Relaxed point defects in Ag2Ga2SeS3 (C2)

Each is one defect in a periodic cell, named by the atoms that it adds and removes. Nearby atoms may have rearranged, and its site needn't be the most stable one. Unless it was free, the lattice is the bulk crystal's, which may come from another functional.

Ag in place of one Se atom (Ag13Ga12S18Se5, charge +2, atomic moments summing to 0.7 μB), loosely relaxed in r2SCAN:
48
Lattice="3.2289 -8.6473 5.1321 3.2289 8.6473 5.1321 -5.5389 0 10.3587" pbc="T T T"
Ga 0.652 2.166 3.157
S 1.163 -1.597 3.644
Ag -0.622 -0.014 4.524
Ag 1.541 -5.749 5.473
Ag 1.282 2.94 5.627
Ag 0.954 -2.779 5.772
S -0.547 1.411 6.661
Ga 3.583 -0.231 7.036
Ga 3.639 5.709 7.071
S 1.713 -7.072 7.614
S 1.814 4.467 7.607
S 1.771 -1.372 7.734
Ga -0.018 -0.056 8.329
Ga 0.005 5.702 8.34
Ga -0.063 -5.899 8.442
S 4.207 1.452 8.541
S 4.144 -4.215 8.634
S -1.791 -1.432 8.746
S -1.706 4.245 8.848
Ag 2.14 2.988 9.558
Ag 2.396 -2.776 9.76
Ag -3.528 0.081 9.846
Se 0.477 -4.541 10.318
Se 0.407 1.22 10.319
Se 0.499 7.036 10.283
Ag 4.498 -0.073 10.699
Ag -1.37 -2.737 10.796
Ag -1.545 2.91 11.018
S 2.686 -1.445 11.835
S 2.6 4.202 11.839
S -3.199 -4.161 11.912
S -3.342 1.378 11.979
Ga 0.944 -5.829 12.269
Ga 0.934 -0.058 12.275
Ga 0.866 5.713 12.254
S -0.834 -1.382 12.855
S -0.86 -7.076 12.974
S -0.887 4.412 12.963
Ga -2.619 -0.158 13.487
Ga -2.724 5.627 13.558
S 1.416 1.373 14.008
Ag 0.023 -2.602 14.858
Ag -0.289 2.985 15.048
Se -2.23 1.162 15.475
Se -2.25 7.015 15.464
Ag 1.703 0.007 16.144
S -0.113 -1.536 17.035
Ga 0.341 2.397 17.709

Ag in place of one Se atom (Ag13Ga12S18Se5, charge -2, atomic moments summing to 0.6 μB), loosely relaxed in r2SCAN:
48
Lattice="3.2289 -8.6473 5.1321 3.2289 8.6473 5.1321 -5.5389 0 10.3587" pbc="T T T"
S 1.179 -1.619 3.539
S 1.178 4.18 3.931
Ag -0.711 -0.229 4.53
Se 3.19 1.076 5.12
Se 3.118 7.13 5.093
Ag 1.939 -5.246 5.256
Ag 1.087 -2.636 5.8
Ag 1.394 2.822 6.061
S -0.534 1.286 6.634
Ga 3.692 5.682 6.935
Ga 3.74 -5.569 7.092
Ga 3.715 -0.203 7.111
S 1.811 -1.345 7.816
S 1.931 4.504 7.849
S 1.943 -7.087 7.915
Ga 0.009 5.686 8.29
Ga 0.058 -5.904 8.383
Ga -0.012 -0.082 8.397
S 4.437 1.41 8.517
S -1.766 -1.492 8.838
Ag -3.621 0.145 9.637
Ag 2.518 -2.922 9.713
Ag 2.517 2.601 9.653
Se 0.46 -4.528 10.298
Se 0.401 6.959 10.33
Se 0.334 1.275 10.355
Ag 4.477 0.527 10.854
Ag -1.82 3.15 10.884
Ag -1.482 -2.763 11.045
S 2.772 -1.416 11.759
S 2.644 4.207 11.809
S -3.365 1.37 11.87
Ga 0.971 -5.912 12.21
Ga 0.94 -0.116 12.256
Ga 0.892 5.654 12.305
S -0.925 -7.017 12.753
S -0.956 4.455 12.909
S -0.775 -1.386 13.019
Ga -2.27 -5.105 13.405
Ga -2.646 -0.128 13.425
Ga -2.803 5.673 13.581
S 1.448 -4.335 13.813
S 1.56 1.301 13.965
Ag -0.401 2.677 14.689
Ag -1.181 -3.916 15.463
Ag 1.554 -0.135 16.204
S -0.188 4.306 16.608
S -0.286 -1.831 16.834

Ag in place of one Ga atom (Ag13Ga11S18Se6, charge -2), loosely relaxed in r2SCAN:
48
Lattice="3.2289 -8.6473 5.1321 3.2289 8.6473 5.1321 -5.5389 0 10.3587" pbc="T T T"
S 1.054 -1.498 3.636
S 1.083 4.361 3.821
Ag -0.814 0.046 4.5
Se 3.167 1.155 5.095
Ag 1.217 -2.941 5.766
Ag 1.29 2.912 5.85
S -0.57 1.356 6.679
Ga 3.691 -0.109 7.046
Ga 3.691 5.745 7.078
Ag 3.685 -5.928 7.185
S 1.621 -7.212 7.738
S 1.833 -1.321 7.668
S 1.882 4.501 7.764
Ga -0.07 -5.975 8.389
Ga 0.034 -0.095 8.351
Ga 0.008 5.664 8.376
S 4.307 1.353 8.693
S -1.673 -1.544 8.832
S -1.668 4.185 8.853
Ag 2.464 -2.779 9.636
Ag -3.441 0.07 9.63
Ag 2.549 2.922 9.65
Se 0.483 -4.566 10.29
Se 0.571 1.193 10.308
Se 0.467 6.977 10.337
Ag 4.431 0.01 10.866
Ag -1.48 -2.918 10.995
Ag -1.424 2.868 11.041
S 2.614 -1.555 11.84
S -3.166 1.255 11.79
S 2.596 4.203 11.857
Ga 0.926 -5.85 12.261
Ga 0.903 -0.115 12.306
Ga 0.909 5.662 12.296
S -0.933 -7.037 12.854
S -0.862 -1.403 12.927
S -0.968 4.535 12.902
Ga -2.712 -0.14 13.428
Ga -2.771 -5.759 13.478
Ga -2.817 5.729 13.644
S 1.344 1.347 14.01
Ag -0.349 -2.981 14.846
Ag -0.52 2.901 14.761
Se -2.371 -4.51 15.387
Se -2.241 7.117 15.513
Ag 1.702 -0.023 16.128
S -0.191 4.261 16.87
S -0.136 -1.553 16.983

Ag in place of one Ga atom (Ag13Ga11S18Se6, charge -1, atomic moments summing to 0.8 μB), relaxed in r2SCAN:
48
Lattice="3.2289 -8.6473 5.1321 3.2289 8.6473 5.1321 -5.5389 0 10.3587" pbc="T T T"
S 1.063 -1.504 3.633
S 1.062 4.389 3.825
Ag -0.824 0.036 4.478
Se 3.151 -4.529 5.059
Se 3.17 1.184 5.101
Ag 1.216 -2.901 5.732
Ag 1.267 2.918 5.842
S -0.576 1.341 6.677
Ga 3.685 -0.106 7.051
Ga 3.687 5.72 7.074
Ag 3.767 -5.899 7.199
S 1.673 -7.167 7.731
S 1.836 -1.331 7.674
S 1.867 4.491 7.756
Ga -0.051 -5.953 8.39
Ga 0.024 -0.111 8.353
Ga 0 5.667 8.38
S 4.29 1.338 8.723
S -1.676 -1.565 8.837
S -1.696 4.203 8.851
Ag -3.466 0.026 9.606
Ag 2.444 -2.771 9.665
Ag 2.534 2.928 9.655
Se 0.488 -4.56 10.302
Se 0.567 1.193 10.304
Se 0.466 6.984 10.336
Ag 4.448 0.003 10.905
Ag -1.478 -2.924 11.003
Ag -1.401 2.841 11.012
S -3.181 1.247 11.745
S 2.62 -1.536 11.848
S 2.618 4.212 11.848
Ga 0.927 -5.858 12.267
Ga 0.907 -0.098 12.311
Ga 0.907 5.655 12.288
S -0.932 -7.048 12.869
S -0.878 -1.375 12.918
S -0.972 4.511 12.889
Ga -2.714 -0.11 13.447
Ga -2.782 -5.811 13.486
Ga -2.803 5.73 13.614
S 1.375 1.356 14.009
Ag -0.392 -2.98 14.814
Ag -0.483 2.92 14.773
Se -2.247 7.091 15.509
Ag 1.701 -0.023 16.131
S -0.174 4.249 16.908
S -0.148 -1.554 16.964

Ga in place of one S atom (Ag12Ga13S17Se6, charge +1), relaxed in r2SCAN:
48
Lattice="3.2289 -8.6473 5.1321 3.2289 8.6473 5.1321 -5.5389 0 10.3587" pbc="T T T"
S 1.059 -1.558 3.562
S 1.025 4.239 3.591
Ag -0.782 -0.079 4.505
Se 3.098 1.096 5.041
Se 2.919 -4.356 5.064
Se 3.121 7.011 5.187
Ag 1.244 2.922 5.77
Ag 0.994 -2.6 5.866
S -0.602 1.309 6.664
Ga 3.649 -5.701 6.886
Ga 3.634 -0.109 7.053
Ga 3.677 5.606 7.084
S 1.843 4.409 7.744
S 1.927 -7.035 7.754
S 1.828 -1.307 7.841
Ga 0.029 -5.885 8.338
Ga 0.055 5.71 8.339
Ga -0.055 -0.117 8.362
S 4.212 1.381 8.714
S -1.668 4.239 8.767
S -1.73 -1.62 8.854
Ag -3.732 -0.199 9.436
Ag 2.433 -2.962 9.723
Ag 2.269 2.73 9.687
Se 0.417 -4.58 10.317
Se 0.238 1.133 10.428
Se 0.421 6.971 10.357
Ag 4.416 0.236 10.941
Ag -1.436 3.061 10.97
Ag -1.485 -2.854 11.068
Ga -3.309 1.267 11.722
S 2.729 -1.499 11.77
S 2.604 4.182 11.769
Ga 0.94 -5.875 12.252
Ga 0.884 5.589 12.28
Ga 0.95 -0.194 12.361
S -0.934 -6.982 13.037
S -0.982 4.418 12.991
S -0.704 -1.576 13.076
Ga -2.574 -0.352 13.41
Ga -2.868 -5.773 13.508
Ga -2.825 5.709 13.544
S 1.549 1.31 13.984
Ag -0.408 2.663 14.843
Ag -0.314 -3.193 15.058
Ag 1.738 0.09 16.242
S -0.153 4.209 16.86
S -0.125 -1.508 16.973

Ga in place of one S atom (Ag12Ga13S17Se6, charge +3), loosely relaxed in r2SCAN:
48
Lattice="3.2289 -8.6473 5.1321 3.2289 8.6473 5.1321 -5.5389 0 10.3587" pbc="T T T"
S 0.969 -1.669 3.84
S 1.098 4.213 3.782
Ag -0.702 0.146 4.505
Se 3.25 7.03 5.196
Ag 1.465 -3.221 5.946
Ag 1.224 2.693 5.868
S -0.679 1.343 6.737
Ga 3.652 5.642 7.147
Ga 3.662 -0.027 7.22
Ga 3.09 -5.246 7.252
S 1.751 4.466 7.636
S 1.823 -7.017 7.71
S 1.829 -1.312 7.694
Ga -0.02 -0.146 8.329
Ga -0.011 5.738 8.331
Ga -0.093 -5.923 8.407
S -1.659 -1.647 8.87
S 4.194 1.393 8.916
Ag -3.688 -0.276 9.137
Ag 2.48 -2.809 9.628
Ag 2.313 3.003 9.587
Se 0.526 -4.55 10.272
Se 0.388 1.213 10.304
Se 0.558 7.002 10.295
Ag -1.142 3.313 10.801
Ag -1.554 -3.156 10.959
Ag 4.459 -0.021 10.987
Ga -2.584 1.131 11.018
S 2.599 -1.48 11.784
S 2.626 4.158 11.809
Ga 0.952 5.662 12.241
Ga 0.871 -5.806 12.268
Ga 0.927 -0.042 12.306
S -1.087 -1.21 12.591
S -0.999 -7.025 12.838
S -0.935 4.484 12.934
Ga -2.857 -5.897 13.574
Ga -2.784 5.71 13.569
S 1.363 -4.22 13.887
S 1.44 1.301 14.058
Ga -2.561 -0.711 14.198
Ag -0.393 -2.444 14.682
Ag -0.293 2.97 14.834
Se -1.98 -4.58 15.433
Se -2.249 1.192 15.523
Ag 1.763 -0.154 16.154
S -0.189 -1.506 17.027
S -0.213 4.185 17.034

Ga in place of one S atom (Ag12Ga13S17Se6, charge -1), relaxed in r2SCAN:
48
Lattice="3.2289 -8.6473 5.1321 3.2289 8.6473 5.1321 -5.5389 0 10.3587" pbc="T T T"
S 1.012 -1.657 3.786
Ag -0.805 -0.016 4.46
Se 3.137 -4.52 5.167
Se 3.244 1.11 5.193
Ag 1.261 2.765 5.742
Ag 1.123 -3.022 5.934
S -0.644 1.315 6.659
Ga 3.692 5.698 7.137
Ga 3.679 -5.824 7.218
Ga 3.675 -0.084 7.187
S 1.823 4.458 7.625
S 1.798 -1.327 7.699
S 1.739 -7.017 7.797
Ga -0.054 -0.154 8.338
Ga 0.014 5.668 8.305
Ga -0.14 -5.914 8.369
S -1.718 4.248 8.718
S -1.781 -1.614 8.796
S 4.176 -4.27 8.919
S 4.307 1.333 8.874
Ag 2.445 2.921 9.531
Ag -3.211 0.389 9.562
Ag 2.335 -2.723 9.725
Se 0.409 -4.52 10.252
Se 0.555 1.126 10.288
Se 0.432 6.94 10.303
Ag -1.667 2.588 10.596
Ag -1.538 -2.855 11.031
Ag 4.73 -0.027 11.013
S 2.728 -1.438 11.836
S 2.475 4.134 11.783
Ga -3.359 1.281 11.876
Ga 0.875 -5.847 12.186
Ga 0.876 -0.161 12.311
Ga 0.781 5.582 12.254
S -1.012 -7.03 12.724
S -1.109 4.347 12.745
S -0.82 -1.495 13.021
Ga -2.784 -5.831 13.563
Ga -2.749 -0.26 13.563
Ga -2.791 5.676 13.628
S 1.337 1.354 13.976
Ag -0.521 2.976 14.794
Ag -0.326 -3.012 15.005
Se -2.041 7.052 15.498
Ag 1.645 -0.094 16.036
S -0.176 4.22 16.981
S -0.155 -1.538 17.079

Ga in place of one S atom (Ag12Ga13S17Se6, charge -3), relaxed in r2SCAN:
48
Lattice="3.2289 -8.6473 5.1321 3.2289 8.6473 5.1321 -5.5389 0 10.3587" pbc="T T T"
S 1.054 -1.636 3.761
Ag -0.786 -0.012 4.426
Se 3.124 -4.504 5.151
Ag 1.322 2.816 5.698
Ag 1.179 -2.918 5.958
S -0.607 1.354 6.651
Ga 3.81 -6.004 7.108
Ga 3.714 -0.042 7.107
Ga 3.69 5.709 7.145
S 1.837 4.445 7.644
S 1.842 -1.247 7.74
S 1.749 -7.012 7.8
Ga 0.023 5.703 8.26
Ga -0.1 -5.905 8.397
Ga 0.011 -0.04 8.38
S 4.094 -4.358 8.819
S -1.646 -1.559 8.819
S 4.365 1.357 8.822
S -1.66 4.259 8.754
Ag -3.481 0.013 9.48
Ag 2.521 2.934 9.555
Ag 2.323 -2.799 9.678
Se 0.37 -4.511 10.314
Se 0.574 1.238 10.319
Se 0.461 6.951 10.28
Ag -1.458 2.998 10.932
Ag 4.678 0.052 10.998
Ag -1.55 -2.77 11.081
Ga -3.171 1.352 11.514
S 2.715 -1.427 11.767
S 2.57 4.153 11.799
Ga 0.915 -5.835 12.238
Ga 0.887 -0.121 12.294
Ga 0.913 5.661 12.285
S -0.969 -7.01 12.764
S -0.937 4.487 12.901
S -0.773 -1.443 13.055
Ga -2.811 -0.138 13.295
Ga -2.748 -5.778 13.553
Ga -2.851 5.592 13.651
S 1.387 1.341 13.999
Ag -0.509 2.891 14.817
Ag -0.321 -3.028 15.003
Se -2.328 1.095 15.456
Se -2.202 6.995 15.499
Ag 1.683 -0.095 16.108
S -0.163 4.246 16.958
S -0.138 -1.556 17.088

Ga in place of one S atom (Ag12Ga13S17Se6, charge +2, atomic moments summing to 0.7 μB), relaxed in r2SCAN:
48
Lattice="3.2289 -8.6473 5.1321 3.2289 8.6473 5.1321 -5.5389 0 10.3587" pbc="T T T"
S 1.043 -1.565 3.586
S 1.044 4.231 3.632
Ag -0.799 -0.075 4.516
Se 3.01 -4.391 5.07
Se 3.108 1.143 5.085
Se 3.145 7.011 5.176
Ag 1.072 -2.693 5.848
Ag 1.207 2.911 5.819
S -0.616 1.302 6.676
Ga 3.563 -5.667 6.99
Ga 3.64 -0.116 7.082
Ga 3.678 5.6 7.068
S 1.841 4.421 7.748
S 1.906 -7.055 7.756
S 1.827 -1.328 7.811
Ga -0.003 -5.886 8.341
Ga 0.047 5.712 8.345
Ga -0.057 -0.143 8.351
S 4.201 1.37 8.746
S -1.702 4.26 8.775
S -1.736 -1.63 8.858
Ag -3.706 -0.178 9.435
Ag 2.435 -2.944 9.705
Ag 2.268 2.753 9.675
Se 0.448 -4.586 10.308
Se 0.265 1.128 10.4
Se 0.415 6.974 10.357
Ag 4.426 0.181 10.949
Ag -1.372 3.044 10.935
Ag -1.461 -2.914 11.034
Ga -3.266 1.296 11.657
S 2.705 -1.509 11.773
S 2.608 4.178 11.768
Ga 0.934 -5.876 12.261
Ga 0.955 -0.168 12.349
Ga 0.885 5.593 12.271
S -0.94 -6.991 13.03
S -0.782 -1.509 12.984
S -0.984 4.407 12.964
Ga -2.881 -5.81 13.507
Ga -2.806 5.712 13.525
Ga -2.62 -0.337 13.553
S 1.533 1.307 13.995
Ag -0.402 2.701 14.833
Ag -0.321 -3.064 14.956
Ag 1.74 0.082 16.243
S -0.146 4.201 16.883
S -0.133 -1.507 16.963

Ga in place of one S atom (Ag12Ga13S17Se6, charge -2, atomic moments summing to 0.5 μB), relaxed in r2SCAN:
48
Lattice="3.2289 -8.6473 5.1321 3.2289 8.6473 5.1321 -5.5389 0 10.3587" pbc="T T T"
S 1.023 -1.677 3.817
Ag -0.791 0 4.427
Se 3.149 -4.525 5.161
Se 3.244 1.09 5.18
Ag 1.281 2.763 5.72
Ag 1.134 -3.043 5.956
S -0.64 1.327 6.652
Ga 3.688 5.712 7.149
Ga 3.713 -5.887 7.197
Ga 3.682 -0.075 7.183
S 1.819 4.454 7.624
S 1.799 -1.317 7.702
S 1.71 -7.008 7.79
Ga -0.04 -0.127 8.345
Ga 0.007 5.668 8.3
Ga -0.154 -5.917 8.389
S -1.706 4.237 8.74
S -1.76 -1.585 8.806
S 4.123 -4.296 8.902
S 4.322 1.335 8.881
Ag -3.246 0.385 9.515
Ag 2.471 2.944 9.54
Ag 2.331 -2.723 9.723
Se 0.396 -4.509 10.268
Se 0.583 1.148 10.287
Se 0.454 6.942 10.294
Ag -1.645 2.614 10.667
Ag -1.564 -2.846 11.034
Ag 4.746 -0.038 11.015
S 2.723 -1.433 11.833
Ga -3.364 1.263 11.803
S 2.474 4.135 11.806
Ga 0.879 -5.839 12.199
Ga 0.865 -0.151 12.305
Ga 0.788 5.608 12.28
S -1.021 -7.018 12.687
S -1.081 4.373 12.752
S -0.818 -1.491 13.021
Ga -2.779 -0.232 13.496
Ga -2.778 -5.825 13.563
Ga -2.809 5.631 13.666
S 1.325 1.343 13.991
Ag -0.547 2.973 14.785
Ag -0.317 -3.001 15.011
Se -2.049 7.028 15.497
Ag 1.637 -0.141 16.039
S -0.19 4.217 16.979
S -0.165 -1.555 17.105

Ga in place of one Se atom (Ag12Ga13S18Se5, charge +1), relaxed in r2SCAN:
48
Lattice="3.2289 -8.6473 5.1321 3.2289 8.6473 5.1321 -5.5389 0 10.3587" pbc="T T T"
S 1.149 -1.645 3.632
S 1.196 4.219 3.92
Ag -0.71 -0.079 4.431
Ga 3.207 -4.571 5.132
Ag 1.193 -2.791 5.802
Ag 1.279 2.762 6.036
S -0.643 1.286 6.646
Ga 3.638 5.664 7.002
Ga 3.677 -0.083 7.105
Ga 3.738 -5.669 7.29
S 1.909 -7.022 7.762
S 1.85 -1.315 7.755
S 1.84 4.479 7.794
Ga 0.034 -5.876 8.376
Ga -0.027 -0.108 8.367
Ga -0.024 5.682 8.367
S 4.362 1.363 8.746
S -1.732 -1.551 8.835
S -1.78 4.215 8.833
Ag 2.492 -2.915 9.617
Ag -3.527 0.091 9.619
Ag 2.488 2.802 9.62
Se 0.464 -4.52 10.303
Se 0.455 1.224 10.308
Se 0.462 7.021 10.308
Ag -1.561 -2.924 10.993
Ag 4.45 0.087 10.994
Ag -1.573 2.81 10.989
S 2.652 -1.549 11.778
S 2.702 4.215 11.771
S -3.452 1.374 11.866
Ga 0.89 -5.878 12.229
Ga 0.944 -0.11 12.247
Ga 0.946 5.68 12.247
S -0.917 4.478 12.818
S -0.983 -7.021 12.851
S -0.936 -1.314 12.855
Ga -2.82 -5.679 13.334
Ga -2.754 -0.072 13.508
Ga -2.713 5.665 13.607
S 1.568 1.287 13.961
Ag -0.345 2.768 14.581
Ag -0.274 -2.802 14.805
Se -2.305 1.195 15.487
Se -2.308 7.097 15.485
Ag 1.643 -0.07 16.182
S -0.272 4.214 16.699
S -0.217 -1.646 16.976

Ga in place of one Se atom (Ag12Ga13S18Se5, charge +3), loosely relaxed in r2SCAN:
48
Lattice="3.2289 -8.6473 5.1321 3.2289 8.6473 5.1321 -5.5389 0 10.3587" pbc="T T T"
Ga 0.673 2.398 2.823
S 1.046 -1.552 3.577
Ag -0.764 0.005 4.456
Se 3.232 6.966 5.143
Ga 1.85 -5.086 5.461
Ag 1.221 2.875 5.577
Ag 0.981 -2.536 5.791
S -0.577 1.375 6.603
Ga 3.593 -0.223 7.062
Ga 3.594 5.606 7.07
S 1.803 -7.005 7.595
S 1.815 4.339 7.67
S 1.787 -1.356 7.798
Ga -0.026 -0.046 8.32
Ga 0.003 5.615 8.326
Ga -0.063 -5.866 8.435
S -1.776 -1.453 8.745
S 4.27 1.347 8.651
S 4.157 -4.213 8.751
S -1.737 4.202 8.837
Ag 2.46 2.85 9.676
Ag 2.284 -2.815 9.803
Ag -3.586 -0.029 9.837
Se 0.407 -4.55 10.339
Se 0.447 1.234 10.297
Se 0.469 6.968 10.268
Ag -1.429 -2.722 10.834
Ag 4.527 -0.011 10.824
Ag -1.474 2.906 11.018
S 2.714 -1.473 11.84
S 2.654 4.218 11.808
S -3.242 -4.243 11.865
S -3.323 1.374 11.952
Ga 0.942 -0.084 12.246
Ga 0.923 -5.864 12.258
Ga 0.86 5.704 12.253
S -0.859 -1.367 12.855
S -0.864 -7.139 12.975
S -0.882 4.397 12.965
Ga -2.665 -0.191 13.511
Ga -2.685 5.649 13.544
S 1.469 1.341 13.975
Ag 0.052 -2.593 14.812
Ag -0.299 2.867 15.016
Se -2.312 1.145 15.483
Ag 1.706 -0.019 16.132
S -0.139 -1.569 17.011
Ga 0.365 2.427 17.891

Ga in place of one Se atom (Ag12Ga13S18Se5, charge -1), loosely relaxed in r2SCAN:
48
Lattice="3.2289 -8.6473 5.1321 3.2289 8.6473 5.1321 -5.5389 0 10.3587" pbc="T T T"
S 0.989 -1.513 3.551
S 1.166 4.146 3.738
Ag -0.805 0.012 4.552
Ag 1.236 -2.682 5.736
Ag 1.319 2.821 5.876
S -0.484 -4.396 6.64
S -0.586 1.35 6.708
Ga 3.665 -5.761 6.952
Ga 3.667 5.621 7.029
Ga 3.686 -0.141 7.131
S 1.866 -7.096 7.766
S 1.832 -1.342 7.786
S 1.814 4.452 7.755
Ga 0.049 -5.891 8.342
Ga -0.043 5.652 8.349
Ga -0.005 -0.109 8.38
S -1.715 -1.566 8.836
S 4.28 1.302 8.768
Ag 2.535 -2.99 9.619
Ag -3.551 0.045 9.65
Ag 2.494 2.86 9.624
Se 0.462 -4.558 10.306
Se 0.458 1.247 10.305
Se 0.465 6.961 10.305
Ag -1.605 -2.99 10.995
Ag 4.479 0.041 10.962
Ag -1.577 2.857 10.981
S 2.637 -1.563 11.773
S -3.369 1.306 11.845
Ga 0.928 -0.105 12.231
Ga 0.87 -5.887 12.274
Ga 0.962 5.65 12.26
S -0.908 -1.335 12.82
S -0.952 -7.081 12.86
S -0.895 4.452 12.851
Ga -2.761 -0.137 13.478
Ga -2.748 5.628 13.577
Ga -2.763 -5.752 13.674
S 1.506 1.348 13.907
S 1.403 -4.389 13.972
Ag -0.394 2.823 14.733
Ag -0.331 -2.686 14.872
Ga -2.3 -4.198 15.491
Se -2.309 1.105 15.485
Se -2.307 6.994 15.485
Ag 1.754 0.022 16.069
S -0.242 4.144 16.872
S -0.052 -1.5 17.055

Ga in place of one Se atom (Ag12Ga13S18Se5, charge -3), relaxed in r2SCAN:
48
Lattice="3.2289 -8.6473 5.1321 3.2289 8.6473 5.1321 -5.5389 0 10.3587" pbc="T T T"
S 0.897 -1.312 3.248
S 1.015 4.097 3.755
Ag -0.826 -0.158 4.752
Se 3.043 6.983 5.042
Se 3.116 1.047 5.113
Ga 2.832 -4.262 5.253
Ag 1.207 -2.372 5.5
Ag 1.35 2.897 5.931
S -0.524 1.336 6.755
Ga 3.686 5.624 6.915
Ga 3.462 -5.799 6.958
Ga 3.63 -0.254 7.124
S 1.694 -1.425 7.745
S 1.954 4.41 7.847
S 1.762 -7.225 7.92
Ga 0.048 5.595 8.347
Ga -0.08 -6.003 8.459
Ga -0.012 -0.107 8.48
S 4.262 1.293 8.603
S -1.71 4.202 8.819
S -1.821 -1.486 8.897
Ag 2.451 -2.934 9.653
Ag -3.748 0.066 9.73
Ag 3.625 3.723 9.735
Se 0.692 1.248 10.324
Se 0.454 -4.619 10.356
Se 0.428 6.843 10.392
Ag 4.382 0.292 10.874
Ag -1.37 2.802 10.945
Ag -1.522 -2.917 10.982
S 2.682 -1.569 11.819
S -3.344 1.456 11.798
S 2.401 4.048 11.984
Ga 0.916 -5.941 12.308
Ga 0.93 -0.129 12.278
Ga 0.846 5.593 12.431
S -0.927 -7.116 12.824
S -0.902 -1.333 12.875
S -1.038 4.412 12.935
Ga -2.753 -0.058 13.368
Ga -2.922 5.585 13.507
Ga -2.65 -5.626 13.65
S 1.443 1.185 14.091
Ag -0.667 -3.278 14.62
Ag -0.482 2.712 14.756
Ag 1.64 -0.201 16.261
S -0.168 4.204 16.785
S -0.245 -1.727 16.876

Ga in place of one Se atom (Ag12Ga13S18Se5, charge +2, atomic moments summing to 0.7 μB), loosely relaxed in r2SCAN:
48
Lattice="3.2289 -8.6473 5.1321 3.2289 8.6473 5.1321 -5.5389 0 10.3587" pbc="T T T"
Ga 0.506 1.876 3.19
S 1.14 -1.666 3.6
Ag -0.503 -0.105 4.657
Se 3.201 6.916 5.096
Ag 1.167 2.947 5.56
Ag 1.102 -2.717 5.841
Ga 2.868 -4.711 5.954
S -0.622 1.376 6.713
Ga 3.613 5.585 7.043
S 1.738 -6.631 7.116
Ga 3.606 -0.057 7.061
S 1.761 4.376 7.609
S 1.808 -1.271 7.768
Ga -0.078 -5.819 8.303
S 4.08 -4.335 8.331
Ga -0.032 5.645 8.344
Ga -0.043 -0.06 8.412
S -1.786 -1.491 8.802
S 4.225 1.368 8.769
S -1.767 4.21 8.86
Ag 2.378 2.929 9.613
Ag 2.485 -2.898 9.674
Ag -3.593 -0.024 9.805
Se 0.506 7.055 10.234
Se 0.475 -4.57 10.272
Se 0.418 1.256 10.357
Ag -1.441 -2.859 10.887
Ag 4.525 -0.118 10.973
Ag -1.649 2.812 11.02
S 2.645 -1.553 11.788
S 2.561 4.303 11.755
S -3.436 1.274 11.966
Ga 0.839 5.756 12.227
Ga 0.865 -5.837 12.266
Ga 0.939 -0.101 12.262
S -0.976 4.485 12.829
S -0.839 -1.421 12.88
S -0.938 -7.061 13.006
Ga -2.63 -0.213 13.485
Ga -2.819 5.669 13.457
S 1.519 1.336 13.963
Ag -0.327 2.941 14.699
Ag -0.19 -2.802 14.902
Se -2.283 1.221 15.421
Ag 1.746 -0.004 16.168
S -0.096 4.279 16.919
S -0.181 -1.47 16.959
Ga 0.341 2.627 18.299

Ga in place of one Se atom (Ag12Ga13S18Se5, charge -2, atomic moments summing to 0.6 μB), relaxed in r2SCAN:
48
Lattice="3.2289 -8.6473 5.1321 3.2289 8.6473 5.1321 -5.5389 0 10.3587" pbc="T T T"
S 0.991 -1.436 3.411
S 1.031 4.134 3.82
Ag -0.832 -0.119 4.62
Se 3.091 7.04 5.045
Se 3.16 1.107 5.12
Ga 2.693 -4.461 5.268
Ag 1.07 -2.584 5.705
Ag 1.324 2.836 5.969
S -0.539 1.286 6.717
Ga 3.683 5.671 6.927
Ga 3.582 -5.749 7.069
Ga 3.663 -0.178 7.111
S 1.755 -1.367 7.758
S 1.926 4.446 7.799
S 1.798 -7.151 7.863
Ga -0.062 -5.964 8.441
Ga 0.026 5.613 8.366
Ga -0.008 -0.103 8.478
S 4.36 1.347 8.618
S -1.702 4.162 8.811
S -1.815 -1.464 8.913
Ag 2.435 -2.899 9.661
Ag -3.701 0.148 9.705
Ag 3.486 3.626 9.667
Se 0.459 -4.59 10.346
Se 0.689 1.24 10.338
Se 0.424 6.89 10.382
Ag 4.387 0.248 10.877
Ag -1.505 -2.882 11.01
Ag -1.389 2.763 10.95
S 2.687 -1.558 11.83
S -3.353 1.43 11.852
S 2.41 4.131 11.99
Ga 0.944 -5.949 12.26
Ga 0.925 -0.142 12.289
Ga 0.817 5.644 12.43
S -0.926 -7.119 12.755
S -0.897 -1.354 12.941
S -1.058 4.443 12.897
Ga -2.751 -0.082 13.431
Ga -2.557 -5.576 13.5
Ga -2.917 5.62 13.524
S 1.47 1.211 14.066
Ag -0.733 -3.445 14.622
Ag -0.442 2.743 14.677
Ag 1.556 -0.244 16.215
S -0.185 4.227 16.739
S -0.334 -1.785 16.84

Ga in place of one Ag atom (Ag11Ga13S18Se6, charge +2), loosely relaxed in r2SCAN:
48
Lattice="3.2289 -8.6473 5.1321 3.2289 8.6473 5.1321 -5.5389 0 10.3587" pbc="T T T"
S 0.884 -1.38 3.746
S 1.096 4.236 3.678
Ga -0.91 -0.056 4.503
Se 3.208 -4.597 5.198
Ag 1.275 -2.905 5.793
Ag 1.27 2.886 5.829
S -0.597 1.229 6.469
Ga 3.743 -0.099 7.094
Ga 3.612 5.679 7.09
Ga 3.76 -5.872 7.155
S 1.893 -1.33 7.674
S 1.822 4.444 7.745
S 1.873 -7.183 7.899
Ga -0.029 5.671 8.23
Ga 0.063 -0.163 8.32
Ga -0.082 -5.889 8.389
S -1.692 -1.531 8.801
S 4.307 1.316 8.813
S -1.678 4.187 8.775
Ag 2.463 -2.878 9.596
Ag 2.426 2.812 9.612
Ag -3.538 0.006 9.658
Se 0.521 7.052 10.243
Se 0.443 -4.507 10.267
Se 0.398 1.214 10.255
Ag -1.546 -2.855 10.985
Ag 4.501 0.013 10.989
Ag -1.545 2.9 10.999
S 2.594 -1.503 11.743
S -3.357 1.32 11.848
S 2.676 4.171 11.766
Ga 0.876 -5.84 12.189
Ga 0.834 -0.103 12.241
Ga 1.011 5.648 12.288
S -0.885 4.503 12.842
S -0.909 -7.061 12.897
S -0.99 -1.326 12.942
Ga -2.734 5.698 13.524
Ga -2.771 -5.868 13.562
Ga -2.743 -0.009 13.597
S 1.435 1.335 13.949
Ag -0.329 -2.956 14.812
Ag -0.309 3.021 14.832
Se -2.251 1.282 15.535
Se -2.296 7.012 15.502
Ag 1.698 0.046 16.128
S -0.096 -1.547 16.943
S -0.151 4.296 17.066
